Relaxed surfaces of Mo2Al (P-3m1)

Miller indices refer to the conventional cell with roughly a = 4.4 Å, c = 2.7 Å. A slab's termination, or an adsorbate's site, needn't be the most stable one. Unless it was free, the lattice is the bulk crystal's, which may come from another functional.

A (01-11) slab (4 Al and 8 Mo atoms), relaxed in RPBE:
12
Lattice="4.4602 0 0 -2.2301 4.7345 0 0 0 21.4758" pbc="T T F"
Al 0 1.62 7.251
Mo 0 4.724 7.415
Mo 2.23 3.296 7.586
Mo 2.23 1.489 9.512
Al 0 3.132 9.616
Mo 0 0.055 9.675
Mo 2.23 3.127 11.801
Al 2.23 0.049 11.859
Mo 0 1.693 11.964
Mo 2.23 4.62 13.89
Mo 0 3.192 14.061
Al 2.23 1.562 14.224

A (01-11) slab with N added as an adsorbate (8 Al, 16 Mo and 1 N atoms), relaxed in RPBE with the first 12 atoms held:
25
Lattice="2.2301 4.7345 0 -6.6903 4.7345 0 0 0 21.4758" pbc="T T F"
Al 0 1.62 6.001
Al -2.23 6.354 6.001
Mo -4.46 4.724 6.165
Mo 0 4.724 6.165
Mo -2.23 3.296 6.336
Mo -4.46 8.03 6.336
Mo -4.46 6.223 8.262
Mo 0 6.223 8.262
Mo 0 0.055 8.425
Al 0 3.132 8.366
Mo -2.23 4.789 8.425
Al -2.23 7.867 8.366
Mo -2.216 3.126 10.542
Al -4.478 4.79 10.641
Al 0.02 4.755 10.592
Mo -4.486 7.833 10.553
Mo 0.008 1.679 10.663
Mo -2.228 6.407 10.721
Mo -2.228 4.61 12.651
Mo -4.461 3.171 12.774
Mo -6.644 4.707 12.787
Mo 0.096 3.107 12.888
Al -0.091 6.283 12.917
Al -4.343 6.299 13.131
N 0.48 1.551 13.93

A (01-11) slab with N added as an adsorbate (8 Al, 16 Mo and 1 N atoms), relaxed in RPBE with the first 12 atoms held:
25
Lattice="2.2301 4.7345 0 -6.6903 4.7345 0 0 0 21.4758" pbc="T T F"
Al 0 1.62 6.001
Al -2.23 6.354 6.001
Mo -4.46 4.724 6.165
Mo 0 4.724 6.165
Mo -2.23 3.296 6.336
Mo -4.46 8.03 6.336
Mo -4.46 6.223 8.262
Mo 0 6.223 8.262
Mo 0 0.055 8.425
Al 0 3.132 8.366
Mo -2.23 4.789 8.425
Al -2.23 7.867 8.366
Mo -4.479 7.857 10.524
Mo -2.201 3.098 10.558
Al -4.465 4.75 10.588
Mo 0.015 1.664 10.668
Al 0.009 4.784 10.652
Mo -2.252 6.425 10.72
Mo -2.239 4.636 12.621
Mo -4.475 3.217 12.792
Mo 2.152 4.673 12.813
Mo -0.057 3.04 12.879
Al -4.377 6.316 12.873
Al -0.145 6.27 13.174
N -0.515 1.508 13.938

A (11-20) slab (4 Al and 8 Mo atoms), relaxed in RPBE:
12
Lattice="2.7378 0 0 0 7.7253 0 0 0 21.2703" pbc="T T F"
Al 0 0 7.223
Mo 1.544 2.556 7.386
Mo 1.194 5.17 7.386
Mo 0.985 1.293 9.516
Al 0 3.863 9.494
Mo 1.753 6.433 9.516
Al 0 0 11.776
Mo 1.753 2.57 11.754
Mo 0.985 5.155 11.754
Mo 1.194 1.307 13.885
Mo 1.544 6.418 13.885
Al 0 3.863 14.048

A (11-20) slab with N added as an adsorbate (8 Al, 16 Mo and 1 N atoms), relaxed in RPBE with the first 12 atoms held:
25
Lattice="5.4757 0 0 0 7.7253 0 0 0 21.2703" pbc="T T F"
Al 0 0 5.973
Al 2.738 0 5.973
Mo 1.544 2.556 6.136
Mo 4.282 2.556 6.136
Mo 1.194 5.17 6.136
Mo 3.931 5.17 6.136
Al 0 3.863 8.244
Al 2.738 3.863 8.244
Mo 0.985 1.293 8.266
Mo 3.723 1.293 8.266
Mo 1.753 6.433 8.266
Mo 4.491 6.433 8.266
Al 2.738 0 10.499
Mo 1.775 2.56 10.511
Mo 4.511 2.572 10.493
Mo 0.965 5.153 10.493
Mo 3.701 5.165 10.511
Al 0 0 10.574
Mo 1.229 1.319 12.679
Mo 4.039 1.449 12.691
Mo 1.437 6.276 12.691
Mo 4.247 6.406 12.679
Al 0 3.863 12.801
Al 2.738 3.863 12.778
N 2.738 0 13.315

A (11-20) slab with N added as an adsorbate (8 Al, 16 Mo and 1 N atoms), relaxed in RPBE with the first 12 atoms held:
25
Lattice="5.4757 0 0 0 7.7253 0 0 0 21.2703" pbc="T T F"
Al 0 0 5.973
Al 2.738 0 5.973
Mo 1.544 2.556 6.136
Mo 4.282 2.556 6.136
Mo 1.194 5.17 6.136
Mo 3.931 5.17 6.136
Al 0 3.863 8.244
Al 2.738 3.863 8.244
Mo 0.985 1.293 8.266
Mo 3.723 1.293 8.266
Mo 1.753 6.433 8.266
Mo 4.491 6.433 8.266
Mo 1.741 2.574 10.476
Mo 4.474 2.562 10.516
Mo 1 5.152 10.483
Mo 3.731 5.158 10.506
Al 5.453 7.713 10.519
Al 2.726 0.018 10.553
Mo 1.564 6.402 12.623
Mo 4.307 6.404 12.643
Mo 1.119 1.274 12.694
Mo 3.905 1.293 12.714
Al 0.019 3.908 12.703
Al 2.785 3.963 12.895
N 2.499 2.265 13.724
